Relaxed structures from a DFT study of interstitial H in amorphous In-Zn oxide (In:Zn = 1:5)

They can include metastable forms and reference structures, such as a clean host or a free molecule. Learned potentials proposed many of the starting structures, and made any amorphous part.

A periodic cell (HIn12O78Zn60, charge +1), relaxed in r2SCAN:
151
Lattice="12.2209 0 0 0 12.2209 0 0 0 12.2209" pbc="T T T"
O 5.199 6.831 0.008
O 3.143 0.469 0.057
Zn 7.675 1.175 0.128
Zn 3.464 5.908 0.308
In 4.978 11.683 0.317
O 5.636 1.76 0.451
Zn 10.445 6.128 0.47
O 11.932 0.611 0.58
O 2.824 4.015 0.625
Zn 6.504 5.5 0.606
O 0.172 5.767 0.607
O 0.373 10.111 0.575
Zn 3.589 2.225 0.703
Zn 1.488 11.822 0.727
Zn 10.356 1.901 0.789
In 10.696 11.125 0.912
Zn 0.318 3.778 1.026
O 10.36 8.003 1.049
O 9.171 0.294 1.187
O 8.435 5.791 1.163
O 7.092 9.176 1.181
O 2.909 7.63 1.341
In 4.939 8.544 1.282
Zn 1.198 8.566 1.286
Zn 8.39 7.798 1.567
O 10.79 3.288 2.042
O 5.382 4.729 1.976
O 7.98 2.777 2.153
O 4.957 10.655 2.17
In 5.928 2.791 2.388
Zn 2.973 4.282 2.612
Zn 9.1 4.47 2.593
O 3.775 2.434 2.676
Zn 0.225 5.848 2.671
O 1.955 11.763 2.664
Zn 8.607 1.04 2.856
O 1.028 4.096 2.942
Zn 6.705 10.166 2.902
O 0.617 7.77 2.991
O 10.857 10.482 2.953
O 5.677 7.616 3.074
In 10.777 8.185 3.311
O 10.626 6.006 3.422
Zn 2.604 7.564 3.402
O 8.712 8.661 3.429
Zn 3.493 10.809 3.409
Zn 5.138 5.856 3.54
O 7.542 11.788 3.523
Zn 0.232 11.436 3.558
Zn 11.239 2.482 3.819
O 3.144 5.798 3.821
In 2.552 1.313 3.916
Zn 9.13 10.652 3.883
O 0.455 1.173 4.203
Zn 7.109 7.952 4.348
O 2.989 9.188 4.328
O 9.628 1.471 4.444
O 6.199 2.162 4.395
O 8.507 4.552 4.571
Zn 6.066 0.191 4.688
O 4.029 0.012 4.753
Zn 8.058 2.699 4.835
Zn 1.129 4.075 4.937
O 6.383 9.724 4.925
O 5.252 4.87 5.225
Zn 10.332 5.148 5.167
O 2.661 2.898 5.411
Zn 4.708 3.024 5.401
O 0.395 10.856 5.447
O 11.494 3.591 5.49
O 10.892 8.236 5.535
Zn 4.642 9.129 5.487
Zn 7.061 5.136 5.812
O 9.385 10.913 5.786
Zn 3.414 5.701 5.853
Zn 1.906 9.82 5.897
Zn 0.611 0.545 6.027
O 1.22 5.735 5.981
O 7.424 7.053 6.02
Zn 0.219 7.282 6.032
O 4.169 7.419 6.406
Zn 11.079 10.028 6.393
In 9.454 0.637 6.462
Zn 9.261 7.53 6.56
O 6.345 12.118 6.597
O 8.336 2.302 6.779
In 7.488 10.368 6.776
O 3.544 10.152 6.897
In 4.243 12.127 7.019
O 10.032 5.779 7.093
O 4.714 2.066 7.152
O 2.142 0.607 7.32
O 11.366 0.907 7.252
Zn 11.537 2.868 7.316
Zn 5.895 7.253 7.274
O 1.254 8.367 7.314
Zn 8.97 4.109 7.561
Zn 6.562 2.364 7.686
In 2.791 2.69 7.737
O 7.049 4.358 7.653
O 3.112 4.819 7.659
Zn 3.166 8.351 7.795
O 6.17 9.135 7.827
O 9.007 9.07 7.759
Zn 1.131 5.2 7.867
O 11.745 10.44 8.246
O 0.884 3.281 8.393
Zn 0.826 11.84 8.449
O 8.394 11.686 8.49
O 10.203 3.268 8.797
H 10.964 0.716 8.908
O 5.464 6.447 9.021
Zn 7.682 8.368 9.033
Zn 0.297 8.682 8.972
Zn 3.756 5.726 9.172
O 4.754 11.878 9.233
O 0.035 5.802 9.34
In 10.225 6.396 9.259
Zn 5.11 9.969 9.281
In 9.919 10.477 9.326
Zn 6.899 5.199 9.389
O 8.221 6.596 9.422
Zn 6.754 12.196 9.508
O 7.046 1.912 9.555
O 3.745 8.55 9.586
Zn 9.088 1.874 9.717
O 10.668 0.56 9.839
O 10.745 8.368 9.795
O 3.725 2.552 10.068
Zn 11.584 3.945 10.054
O 1.448 0.004 10.175
Zn 3.266 0.591 10.214
O 6.657 9.172 10.445
Zn 5.38 7.688 10.535
O 2.668 5.587 10.705
Zn 5.654 2.71 10.753
O 0.98 8.306 10.846
Zn 0.077 1.122 10.934
Zn 2.304 3.632 10.908
O 10.185 5.139 11.037
Zn 0.893 6.345 11.063
Zn 2.658 9.101 11.098
O 6.686 4.368 11.158
O 0.467 3.037 11.379
O 9.702 10.27 11.453
O 6.825 11.812 11.526
O 9.05 2.368 11.616
Zn 8.587 4.234 11.557
Zn 11.246 8.774 11.649
Zn 7.741 10.069 11.792
O 4.138 9.838 11.96

A periodic cell (HIn12O78Zn60, charge +1), relaxed in r2SCAN:
151
Lattice="12.2209 0 0 0 12.2209 0 0 0 12.2209" pbc="T T T"
O 5.274 6.824 0.003
Zn 7.801 1.083 0.12
O 5.247 1.728 0.333
Zn 3.55 5.896 0.292
In 4.883 11.75 0.278
Zn 10.297 6.093 0.361
O 2.794 4.053 0.609
Zn 6.628 5.48 0.59
O 0.045 5.777 0.565
O 0.412 10.135 0.578
Zn 3.321 2.176 0.681
O 11.971 0.656 0.858
In 10.747 11.079 0.914
Zn 1.479 11.778 0.878
Zn 10.251 1.878 0.959
O 10.353 7.994 1.03
Zn 0.212 3.822 1.063
Zn 1.265 8.522 1.133
In 4.929 8.567 1.238
O 7.072 9.23 1.183
O 9.227 0.169 1.282
O 8.452 5.905 1.284
O 2.952 7.588 1.347
Zn 8.393 7.886 1.581
O 7.757 2.369 1.662
O 5.431 4.7 1.922
O 10.664 3.338 2.116
In 5.811 2.709 2.229
O 4.922 10.73 2.153
O 3.672 2.424 2.637
Zn 2.92 4.295 2.591
Zn 0.229 5.918 2.617
Zn 9.289 4.778 2.685
O 2 11.772 2.753
Zn 8.499 1.019 2.865
O 0.973 4.143 2.918
O 0.637 7.813 2.901
Zn 6.658 10.208 2.876
O 5.662 7.596 3.028
O 10.892 10.458 2.981
In 10.811 8.226 3.312
Zn 2.606 7.571 3.376
O 8.733 8.685 3.447
Zn 5.146 5.817 3.479
O 10.683 6.058 3.525
Zn 3.53 10.799 3.475
Zn 0.232 11.459 3.58
O 7.52 11.755 3.59
O 3.148 5.79 3.814
Zn 11.181 2.453 3.879
Zn 9.149 10.674 3.859
In 2.539 1.322 3.964
O 0.438 1.181 4.237
O 6.192 2.196 4.275
Zn 7.1 7.922 4.277
O 9.533 1.491 4.429
O 2.977 9.176 4.363
O 8.525 4.571 4.529
Zn 6.079 0.255 4.72
O 4.05 0.04 4.808
Zn 8.015 2.742 4.833
Zn 1.106 4.1 4.913
O 6.313 9.673 4.864
O 5.294 4.893 5.207
Zn 10.349 5.169 5.262
O 2.656 2.936 5.404
Zn 4.721 3.056 5.355
O 0.428 10.845 5.44
O 11.486 3.599 5.495
Zn 4.607 9.086 5.506
O 10.891 8.254 5.563
Zn 7.103 5.182 5.809
Zn 3.42 5.693 5.832
O 9.355 10.932 5.783
O 1.198 5.747 5.974
O 7.46 7.111 6.001
Zn 1.906 9.807 5.96
Zn 0.669 0.5 6.062
Zn 0.226 7.314 6.059
O 4.193 7.391 6.428
Zn 11.072 10.077 6.362
In 9.368 0.651 6.512
Zn 9.277 7.577 6.607
In 7.443 10.251 6.602
O 6.441 12.075 6.613
O 8.253 2.343 6.752
O 3.544 10.183 6.954
In 4.292 12.155 7.03
O 11.337 0.885 7.147
O 4.724 2.083 7.088
O 9.993 5.779 7.146
Zn 11.577 2.812 7.287
Zn 5.93 7.216 7.287
O 1.305 8.333 7.35
O 2.086 0.65 7.472
O 3.106 4.832 7.643
Zn 6.517 2.505 7.748
In 2.789 2.706 7.746
Zn 8.967 4.029 7.656
O 7.081 4.465 7.67
Zn 3.21 8.318 7.819
O 6.174 9.118 7.799
O 8.957 9.186 7.793
Zn 1.117 5.221 7.86
O 11.742 10.378 8.178
O 0.863 3.314 8.406
Zn 0.456 12.082 8.597
O 8.718 12.079 8.735
O 10.245 3.127 8.784
H 2.499 10.845 8.871
O 5.461 6.461 9.044
Zn 0.324 8.71 8.989
Zn 3.749 5.746 9.148
Zn 7.673 8.42 9.063
O 4.869 11.905 9.185
In 10.209 6.379 9.281
Zn 5.166 10 9.254
In 10.009 10.467 9.344
O 0.026 5.797 9.367
Zn 6.842 0.14 9.528
Zn 6.907 5.246 9.453
O 8.214 6.661 9.458
Zn 9.724 1.377 9.597
O 6.851 2.051 9.583
O 3.771 8.6 9.594
O 2.075 11.146 9.695
O 10.757 8.344 9.779
O 11.362 0.251 9.978
O 3.542 2.484 9.955
Zn 11.608 3.93 10.002
Zn 3.29 0.512 10.112
Zn 5.333 7.729 10.548
O 6.632 9.22 10.456
O 2.683 5.604 10.695
Zn 5.524 2.685 10.795
Zn 2.287 3.672 10.889
O 0.977 8.323 10.914
Zn 2.562 9.456 10.89
O 10.078 5.005 10.973
Zn 0.913 6.368 11.077
Zn 8.584 3.789 11.164
O 6.733 4.32 11.18
Zn 12.177 1.271 11.275
O 9.321 2.049 11.425
O 0.46 3.096 11.44
O 9.693 10.258 11.453
O 6.805 11.868 11.541
Zn 11.219 8.719 11.642
Zn 7.727 10.122 11.793
O 4.074 9.897 11.979
O 2.877 0.455 12.095

A periodic cell (HIn12O78Zn60, charge +1), relaxed in HSE06:
151
Lattice="12.2209 0 0 0 12.2209 0 0 0 12.2209" pbc="T T T"
O 5.271 6.828 0.005
Zn 7.804 1.075 0.125
O 5.259 1.717 0.346
Zn 3.539 5.913 0.279
In 4.885 11.739 0.286
Zn 10.297 6.105 0.359
O 2.826 4.051 0.605
Zn 6.626 5.475 0.585
O 0.043 5.79 0.562
O 0.405 10.138 0.583
Zn 3.345 2.17 0.69
O 11.967 0.652 0.853
In 10.752 11.082 0.92
Zn 1.477 11.783 0.886
Zn 10.237 1.873 0.968
O 10.358 8.005 1.027
Zn 0.191 3.837 1.062
Zn 1.245 8.519 1.146
In 4.933 8.561 1.235
O 7.072 9.221 1.181
O 9.236 0.16 1.284
O 8.457 5.903 1.281
O 2.952 7.605 1.344
Zn 8.402 7.886 1.583
O 7.748 2.345 1.676
O 5.464 4.686 1.936
O 10.661 3.336 2.115
O 4.919 10.723 2.148
In 5.815 2.705 2.236
O 3.677 2.418 2.647
Zn 2.91 4.284 2.589
Zn 0.217 5.924 2.616
Zn 9.283 4.785 2.694
O 1.998 11.78 2.759
Zn 8.483 0.988 2.866
O 0.968 4.151 2.913
O 0.63 7.815 2.914
Zn 6.645 10.19 2.878
O 5.663 7.603 3.026
O 10.891 10.456 2.979
In 10.81 8.226 3.314
Zn 2.613 7.576 3.368
O 8.738 8.676 3.448
Zn 5.14 5.818 3.47
O 10.677 6.067 3.525
Zn 3.527 10.807 3.469
Zn 0.233 11.457 3.591
O 7.515 11.73 3.595
O 3.15 5.79 3.804
Zn 11.181 2.446 3.884
Zn 9.148 10.655 3.872
In 2.544 1.323 3.966
O 0.454 1.184 4.241
O 6.196 2.188 4.272
Zn 7.101 7.921 4.286
O 9.529 1.479 4.42
O 2.982 9.182 4.36
O 8.524 4.563 4.536
Zn 6.075 0.251 4.722
O 4.039 0.043 4.811
Zn 8.021 2.734 4.835
Zn 1.103 4.098 4.912
O 6.319 9.664 4.878
O 5.291 4.891 5.205
Zn 10.349 5.162 5.26
O 2.656 2.931 5.397
Zn 4.723 3.053 5.354
O 0.424 10.846 5.448
O 11.484 3.593 5.495
Zn 4.603 9.091 5.512
O 10.888 8.253 5.559
Zn 7.097 5.178 5.813
Zn 3.426 5.696 5.829
O 9.345 10.939 5.793
O 1.189 5.749 5.97
O 7.452 7.102 6.005
Zn 1.912 9.816 5.952
Zn 0.668 0.499 6.064
Zn 0.234 7.326 6.063
O 4.185 7.396 6.434
Zn 11.067 10.073 6.366
In 9.382 0.653 6.493
Zn 9.268 7.575 6.613
In 7.437 10.258 6.606
O 6.424 12.062 6.611
O 8.262 2.324 6.75
O 3.545 10.199 6.951
In 4.291 12.16 7.033
O 11.331 0.885 7.136
O 4.718 2.077 7.089
O 9.999 5.782 7.144
Zn 11.577 2.807 7.295
Zn 5.919 7.226 7.291
O 1.298 8.351 7.35
O 2.088 0.656 7.471
Zn 8.97 4.025 7.649
O 3.104 4.822 7.641
In 2.791 2.703 7.741
O 7.086 4.445 7.665
Zn 6.522 2.491 7.751
Zn 3.205 8.342 7.813
O 6.181 9.122 7.798
O 8.954 9.199 7.787
Zn 1.118 5.207 7.85
O 11.724 10.384 8.188
O 0.873 3.308 8.393
Zn 0.453 12.079 8.601
O 8.717 12.07 8.749
O 10.243 3.13 8.787
H 2.512 10.87 8.865
O 5.457 6.457 9.048
Zn 0.315 8.723 8.992
Zn 3.758 5.718 9.149
Zn 7.681 8.421 9.057
O 4.868 11.897 9.181
In 10.213 6.384 9.274
Zn 5.17 9.994 9.254
In 10.001 10.473 9.341
Zn 6.91 5.253 9.439
O 0.021 5.799 9.353
O 8.225 6.655 9.404
Zn 6.838 0.138 9.545
Zn 9.724 1.374 9.598
O 6.839 2.043 9.587
O 3.775 8.599 9.59
O 2.082 11.154 9.687
O 10.746 8.342 9.775
O 11.37 0.275 9.973
O 3.535 2.489 9.96
Zn 11.604 3.941 9.998
Zn 3.301 0.517 10.117
O 6.645 9.215 10.449
Zn 5.336 7.73 10.546
O 2.677 5.608 10.691
Zn 5.532 2.687 10.807
Zn 2.285 3.678 10.898
O 0.974 8.336 10.914
Zn 2.575 9.46 10.88
O 10.076 5.029 10.961
Zn 0.909 6.381 11.058
Zn 8.601 3.795 11.169
O 6.749 4.324 11.169
Zn 12.172 1.282 11.283
O 9.317 2.051 11.43
O 0.453 3.109 11.439
O 9.705 10.271 11.448
Zn 11.215 8.743 11.633
O 6.795 11.861 11.556
Zn 7.725 10.12 11.795
O 4.087 9.892 11.982
O 2.895 0.444 12.104

A periodic cell (HIn12O78Zn60, charge +1), relaxed in r2SCAN:
151
Lattice="12.2209 0 0 0 12.2209 0 0 0 12.2209" pbc="T T T"
O 3.115 0.513 0.083
Zn 7.725 1.208 0.209
Zn 3.517 5.899 0.324
In 4.973 11.712 0.349
O 5.549 1.79 0.435
Zn 10.366 6.074 0.437
O 12.01 0.567 0.575
O 2.782 4.031 0.645
Zn 6.566 5.549 0.573
O 0.11 5.718 0.559
O 0.463 10.12 0.626
Zn 10.433 1.84 0.722
Zn 3.54 2.249 0.752
Zn 1.561 11.781 0.842
In 10.765 11.075 0.908
Zn 0.316 3.748 0.996
O 10.358 7.989 1.01
O 9.257 0.252 1.221
O 8.439 5.84 1.215
Zn 1.264 8.508 1.185
O 7.088 9.196 1.156
In 4.9 8.571 1.272
O 2.94 7.564 1.386
Zn 8.39 7.825 1.56
O 7.94 2.682 1.947
O 5.392 4.758 1.919
O 10.761 3.241 2.014
O 4.969 10.676 2.199
In 5.907 2.818 2.348
Zn 9.078 4.424 2.525
Zn 2.919 4.295 2.636
Zn 0.182 5.838 2.621
O 3.754 2.469 2.722
Zn 8.632 1.045 2.848
O 1.995 11.783 2.755
O 0.983 4.09 2.941
O 0.61 7.754 2.924
Zn 6.733 10.169 2.871
O 5.684 7.604 3.043
O 10.896 10.466 2.97
In 10.789 8.184 3.3
O 10.622 6.025 3.432
Zn 2.561 7.545 3.403
O 8.725 8.691 3.42
Zn 5.119 5.851 3.506
Zn 3.532 10.809 3.467
O 7.555 11.787 3.517
Zn 0.245 11.445 3.594
Zn 11.216 2.47 3.827
O 3.135 5.789 3.852
Zn 9.165 10.684 3.862
In 2.543 1.326 3.965
O 0.44 1.175 4.253
O 6.199 2.182 4.345
Zn 7.126 7.915 4.295
O 2.98 9.169 4.332
O 9.572 1.502 4.463
O 8.467 4.563 4.488
Zn 6.097 0.223 4.674
O 4.066 0.042 4.783
Zn 8.028 2.728 4.849
Zn 1.095 4.084 4.94
O 6.35 9.68 4.868
O 5.268 4.88 5.209
Zn 10.282 5.162 5.152
O 2.641 2.91 5.441
Zn 4.703 3.039 5.374
O 11.453 3.617 5.468
Zn 4.626 9.075 5.47
O 0.422 10.853 5.468
O 10.881 8.245 5.561
Zn 7.076 5.174 5.796
O 9.368 10.931 5.783
Zn 3.41 5.691 5.867
Zn 1.916 9.791 5.91
O 1.209 5.729 6
O 7.449 7.101 6.021
Zn 0.203 7.274 6.046
Zn 0.571 0.53 6.096
O 4.176 7.401 6.44
Zn 11.077 10.059 6.369
In 9.324 0.654 6.511
Zn 9.269 7.575 6.633
In 7.453 10.267 6.626
O 6.441 12.082 6.582
O 8.248 2.37 6.779
O 3.57 10.168 6.885
In 4.298 12.139 7.004
O 4.718 2.071 7.119
O 9.998 5.781 7.104
O 11.269 0.918 7.194
Zn 11.492 2.861 7.275
Zn 5.915 7.239 7.293
O 1.286 8.334 7.316
O 2.138 0.575 7.394
Zn 8.933 4.105 7.627
O 7.023 4.478 7.679
O 3.112 4.802 7.673
Zn 6.507 2.505 7.753
In 2.784 2.676 7.75
Zn 3.195 8.361 7.822
O 6.173 9.134 7.807
O 8.966 9.203 7.803
Zn 1.118 5.179 7.875
O 11.803 10.385 8.208
O 0.851 3.256 8.354
Zn 1.017 11.618 8.485
O 8.604 12.045 8.692
H 11.226 0.663 8.815
O 10.177 3.188 8.793
Zn 0.304 8.609 8.965
O 5.409 6.558 9.078
Zn 7.668 8.438 9.093
Zn 3.759 5.707 9.175
Zn 5.12 10.03 9.203
O 4.812 11.932 9.198
In 10.222 6.348 9.275
In 10.008 10.539 9.318
Zn 6.858 5.315 9.437
O 0.037 5.759 9.374
O 8.223 6.664 9.416
Zn 6.768 0.072 9.563
Zn 9.217 1.59 9.614
O 6.957 2.001 9.576
O 3.649 8.763 9.61
O 10.735 8.335 9.739
O 11.058 0.447 9.777
O 3.65 2.518 10.024
Zn 11.596 3.848 10.037
Zn 3.326 0.558 10.242
O 1.695 11.691 10.27
O 6.598 9.267 10.448
Zn 5.196 7.85 10.569
O 2.686 5.585 10.72
Zn 5.607 2.715 10.787
Zn 2.298 3.646 10.918
O 0.955 8.355 10.88
Zn 2.44 9.681 10.91
Zn 0.322 0.933 10.955
O 10.139 5.044 11.005
Zn 0.927 6.386 11.068
O 6.695 4.378 11.155
O 0.507 2.92 11.348
Zn 8.576 4.005 11.313
O 9.733 10.273 11.427
O 9.149 2.191 11.483
Zn 11.214 8.706 11.607
O 6.842 11.873 11.582
Zn 7.75 10.117 11.786
O 4.011 9.918 12.029
O 5.221 6.869 12.208

A periodic cell (HIn12O78Zn60, charge +1), relaxed in HSE06:
151
Lattice="12.2209 0 0 0 12.2209 0 0 0 12.2209" pbc="T T T"
O 5.189 6.83 0.008
O 3.141 0.463 0.067
Zn 7.66 1.219 0.157
Zn 3.448 5.907 0.31
In 4.944 11.667 0.343
O 5.607 1.806 0.435
Zn 10.44 6.122 0.473
O 11.93 0.606 0.568
O 2.756 4.009 0.633
Zn 6.489 5.482 0.571
O 0.173 5.786 0.598
O 0.36 10.103 0.592
Zn 3.587 2.237 0.689
Zn 1.478 11.819 0.74
Zn 10.354 1.905 0.761
In 10.703 11.132 0.932
Zn 0.347 3.808 0.986
O 8.422 5.775 1.148
O 10.359 7.989 1.068
O 9.188 0.301 1.16
O 7.091 9.162 1.199
O 2.911 7.634 1.344
Zn 1.183 8.55 1.294
In 4.948 8.531 1.287
Zn 8.397 7.792 1.584
O 10.79 3.33 1.968
O 5.37 4.726 1.954
O 7.94 2.746 2.099
O 4.953 10.653 2.181
In 5.903 2.8 2.376
Zn 2.93 4.261 2.629
Zn 9.076 4.447 2.564
O 3.764 2.433 2.668
Zn 0.207 5.843 2.67
O 1.956 11.759 2.674
Zn 8.584 1.018 2.813
Zn 6.694 10.17 2.911
O 0.985 4.077 2.973
O 0.615 7.764 3.001
O 10.854 10.487 2.966
O 5.662 7.63 3.091
In 10.782 8.177 3.32
O 10.626 6.017 3.428
Zn 2.607 7.569 3.402
Zn 3.49 10.805 3.418
Zn 5.12 5.856 3.514
O 8.721 8.647 3.451
O 7.567 11.777 3.54
Zn 0.236 11.433 3.583
Zn 11.349 2.56 3.733
O 3.13 5.79 3.814
In 2.577 1.304 3.91
Zn 9.125 10.603 3.919
O 0.489 1.181 4.202
O 9.69 1.558 4.297
O 2.993 9.188 4.343
O 6.203 2.153 4.367
Zn 7.095 7.978 4.374
O 8.499 4.546 4.538
Zn 6.077 0.18 4.703
O 4.032 0.012 4.761
Zn 8.053 2.704 4.795
Zn 1.151 4.088 4.975
O 6.402 9.758 4.953
Zn 10.329 5.127 5.15
O 5.253 4.866 5.201
O 2.674 2.885 5.409
Zn 4.725 3.022 5.407
O 11.506 3.583 5.493
O 10.903 8.246 5.529
Zn 4.655 9.156 5.506
O 0.398 10.873 5.476
Zn 7.056 5.126 5.811
O 9.402 10.98 5.812
Zn 3.441 5.716 5.855
Zn 1.911 9.824 5.902
Zn 0.707 0.559 6.022
O 1.228 5.75 5.998
O 7.415 7.034 6.016
Zn 0.226 7.298 6.049
In 9.67 0.736 6.215
O 4.178 7.437 6.411
Zn 11.071 10.021 6.428
Zn 9.252 7.518 6.55
O 6.345 12.164 6.623
O 8.414 2.238 6.714
O 3.55 10.174 6.906
In 7.523 10.45 6.851
In 4.253 12.133 7.039
O 10.043 5.771 7.073
O 11.442 0.924 7.234
O 4.729 2.063 7.15
Zn 11.587 2.889 7.339
Zn 5.903 7.284 7.277
O 1.251 8.388 7.332
O 2.178 0.614 7.35
Zn 8.997 4.081 7.528
Zn 6.631 2.224 7.634
O 7.082 4.271 7.612
In 2.829 2.702 7.735
O 3.136 4.826 7.661
O 9.046 9.076 7.72
Zn 3.167 8.372 7.79
O 6.195 9.158 7.818
Zn 1.158 5.204 7.878
O 11.732 10.452 8.277
O 0.939 3.289 8.389
Zn 0.819 11.857 8.457
O 8.275 11.522 8.667
O 10.214 3.257 8.785
H 10.949 0.707 8.876
O 5.483 6.439 9.011
Zn 7.713 8.402 9.015
Zn 0.291 8.707 8.995
Zn 3.781 5.716 9.182
In 10.227 6.415 9.239
Zn 6.922 5.186 9.312
O 0.024 5.805 9.33
O 8.23 6.6 9.317
Zn 5.121 9.949 9.276
O 4.736 11.855 9.259
In 9.919 10.475 9.361
O 7.046 1.879 9.542
O 3.766 8.527 9.582
Zn 6.714 12.168 9.627
Zn 9.079 1.86 9.7
O 10.651 0.549 9.799
O 10.737 8.368 9.812
O 3.716 2.553 10.067
Zn 11.546 3.971 10.064
O 1.437 0.004 10.182
Zn 3.253 0.59 10.221
O 6.679 9.159 10.449
Zn 5.419 7.67 10.531
Zn 5.661 2.719 10.724
O 2.67 5.584 10.702
Zn 0.059 1.115 10.92
Zn 2.281 3.634 10.881
O 0.985 8.314 10.856
O 10.165 5.176 11.015
Zn 0.895 6.358 11.042
O 6.695 4.382 11.106
Zn 2.685 9.074 11.089
O 0.443 3.037 11.346
Zn 8.586 4.239 11.543
O 9.713 10.267 11.488
O 9.044 2.376 11.591
O 6.796 11.816 11.629
Zn 11.233 8.786 11.668
Zn 7.735 10.072 11.811
O 4.141 9.822 11.986

A periodic cell (HIn12O78Zn60, charge +1), relaxed in r2SCAN:
151
Lattice="12.2209 0 0 0 12.2209 0 0 0 12.2209" pbc="T T T"
O 3.123 0.409 0
Zn 3.537 5.874 0.295
In 4.916 11.592 0.251
O 5.649 1.72 0.382
Zn 6.554 5.488 0.527
Zn 10.389 6.109 0.471
Zn 3.598 2.183 0.63
O 2.858 3.993 0.589
O 0.142 5.783 0.597
O 0.394 10.146 0.627
O 11.925 0.683 0.741
Zn 10.246 1.937 0.803
Zn 1.466 11.863 0.767
Zn 0.27 3.793 0.99
In 10.726 11.176 0.988
O 9.099 0.275 1.135
O 10.363 7.982 1.11
O 8.409 5.874 1.2
O 2.935 7.649 1.341
In 4.974 8.484 1.315
Zn 1.22 8.593 1.311
O 7.096 9.205 1.325
Zn 8.394 7.81 1.692
O 5.397 4.748 1.904
O 10.767 3.349 1.984
O 4.86 10.592 2.127
O 7.981 2.829 2.163
In 5.925 2.794 2.307
O 3.788 2.418 2.603
Zn 2.951 4.26 2.573
Zn 9.091 4.522 2.582
Zn 0.226 5.851 2.643
O 1.949 11.784 2.689
Zn 8.543 1.042 2.789
O 1.006 4.073 2.927
O 0.648 7.764 2.995
Zn 6.595 10.217 2.983
O 10.851 10.499 3.01
O 5.625 7.648 3.169
In 10.811 8.195 3.323
O 10.647 6.015 3.425
Zn 2.621 7.569 3.426
Zn 3.447 10.799 3.429
Zn 5.158 5.831 3.49
O 8.733 8.641 3.531
O 7.539 11.795 3.548
Zn 0.23 11.467 3.624
Zn 11.364 2.554 3.73
O 3.152 5.78 3.784
In 2.575 1.351 3.894
Zn 9.096 10.609 3.921
O 0.496 1.19 4.252
O 9.691 1.573 4.255
O 6.209 2.18 4.335
Zn 7.093 7.98 4.408
O 2.954 9.198 4.399
O 8.504 4.613 4.567
O 4.051 0.024 4.726
Zn 6.098 0.24 4.723
Zn 8.063 2.756 4.74
Zn 1.17 4.121 4.938
O 6.379 9.757 5.013
O 5.289 4.9 5.195
Zn 10.344 5.143 5.155
O 2.725 2.97 5.357
Zn 4.761 3.058 5.377
O 11.534 3.617 5.469
O 10.907 8.256 5.52
Zn 4.623 9.142 5.478
O 0.406 10.863 5.5
Zn 3.477 5.678 5.817
O 9.385 11.007 5.806
Zn 7.074 5.15 5.854
O 1.272 5.779 5.989
Zn 0.198 7.275 6.013
Zn 1.901 9.843 6.019
Zn 0.835 0.51 6.079
O 7.395 7.069 6.074
In 9.698 0.77 6.186
O 4.206 7.423 6.4
Zn 11.031 10.028 6.447
Zn 9.275 7.506 6.504
O 6.336 12.176 6.642
O 8.416 2.274 6.677
In 7.522 10.455 6.879
In 4.22 0.033 6.954
O 3.612 10.17 6.967
O 11.499 0.983 7.142
O 4.79 2.16 7.129
O 10.059 5.769 7.08
O 2.262 0.747 7.347
Zn 11.609 2.932 7.313
Zn 5.907 7.345 7.331
O 1.177 8.377 7.343
Zn 6.67 2.243 7.648
Zn 9.004 4.07 7.563
O 7.087 4.296 7.646
O 9.041 9.063 7.649
O 3.165 4.898 7.674
Zn 3.017 8.086 7.733
In 2.862 2.767 7.755
Zn 1.174 5.258 7.88
O 6.226 9.194 8.064
O 11.647 10.443 8.267
O 0.934 3.355 8.406
Zn 0.112 0.023 8.67
O 8.231 11.49 8.704
O 10.231 3.218 8.786
Zn 4.606 10.025 8.776
Zn 7.814 8.36 8.953
Zn 0.245 8.793 9.026
O 5.486 6.541 9.075
Zn 3.81 5.743 9.23
In 10.262 6.405 9.241
O 4.647 11.898 9.219
Zn 6.87 5.215 9.324
O 0.055 5.822 9.353
O 8.255 6.55 9.376
O 7.063 1.822 9.543
O 3.613 8.499 9.498
In 9.923 10.575 9.479
Zn 6.608 12.123 9.535
Zn 9.221 1.656 9.652
O 10.68 0.39 9.938
O 10.694 8.376 9.855
O 3.703 2.563 10.033
Zn 11.599 3.94 10.025
O 1.304 0.099 10.142
Zn 3.11 0.604 10.101
Zn 5.276 7.911 10.523
Zn 5.649 2.682 10.659
O 2.667 5.604 10.716
O 7.177 8.624 10.809
Zn 2.277 3.64 10.888
O 0.957 8.338 10.882
O 10.175 5.124 11.022
Zn 12.166 1.133 11.056
O 6.688 4.344 11.09
Zn 0.893 6.367 11.081
H 7.607 7.817 11.135
Zn 2.665 9.053 11.125
Zn 8.592 4.133 11.312
O 0.45 3.049 11.381
O 9.028 2.299 11.542
O 6.773 11.667 11.522
O 9.751 10.235 11.6
Zn 11.229 8.76 11.716
O 4.327 9.657 11.788
Zn 7.849 10.123 12.009
Zn 7.63 1.108 12.207
O 5.234 6.841 12.179
